Monoclinic Fr4SbAs5 from first principles

Fr4SbAs5 was built from Fr2Bi3 (Fmmm; itself a constructed crystal) by replacing Bi by Sb, then replacing 83.3% of the Sb by As in an ordered pattern.

We optimised the atoms and lattice with plane-wave HSE06 in VASP, keeping the symmetry. For comparison we relaxed it with r2SCAN (VASP).

Computing times, on virtual CPUs of a shared Intel Xeon server
Method | k-points | One run
HSE06 (VASP) | 2×2×2 | 8.3 min on 8 CPUs
r2SCAN (VASP) | 4×4×4 | 4.2 min on 8 CPUs
MN12-SX (VASP) | 2×2×2 | 4.9 min on 8 CPUs
One run is the wall time to compute the 10-atom cell from scratch, at fixed geometry with those k-points, plus any analysis of its bands, orbitals and charges, which differs between methods. Semilocal runs correct the energies, forces and stresses of HSE06 (VASP) for a coarse k-mesh, and a single run's time leaves them out.

Spin-orbit coupling is left out of the properties listed below, though the crystal holds Sb. The HSE06 k-mesh is coarse, which can put its gap about 0.05 eV off.

The crystal is monoclinic (Cm). Its primitive cell in JSON:
{"lattice_angstrom": [[0.0901, 5.4385, 8.1985], [5.101, 0.0, 8.2511], [5.0109, 5.4385, 0.0526]], "species": ["As", "As", "As", "As", "As", "Sb", "Fr", "Fr", "Fr", "Fr"], "fractional": [[0.3567, 0.3402, 0.6433], [0.6518, 0.6441, 0.3482], [0.78, 0.3685, 0.22], [0.6374, 0.2221, 0.3626], [0.3707, 0.7862, 0.6293], [0.2032, 0.6388, 0.7968], [0.2575, 0.2379, 0.2588], [0.7412, 0.7542, 0.7425], [0.2304, 0.7743, 0.2289], [0.7711, 0.2336, 0.7696]]}

Band gap (eV): HSE06 gives 0.94, r2SCAN gives 0.64
Formation energy (eV/atom): HSE06 gives −0.429, r2SCAN gives −0.521
Volume per atom (Å³): HSE06 gives 44.68, r2SCAN gives 44.18
Harmonic-mean electron mass (m_e): HSE06 gives 0.461, r2SCAN gives 0.494

In HSE06 the gap is direct; the valence edge is mainly As p and Sb p. PBEsol in the program VASP disagrees on the band gap, giving 0.31 eV.

At 0 K, the machine-learned potential PET-MAD-S 1.6 finds it unstable, with imaginary vibration at the zone centre (down to 37i cm⁻¹). Its HSE06 energy of mixing from Fr2Sb3 and Fr2As3 in the Fmmm structure is +9 meV/atom.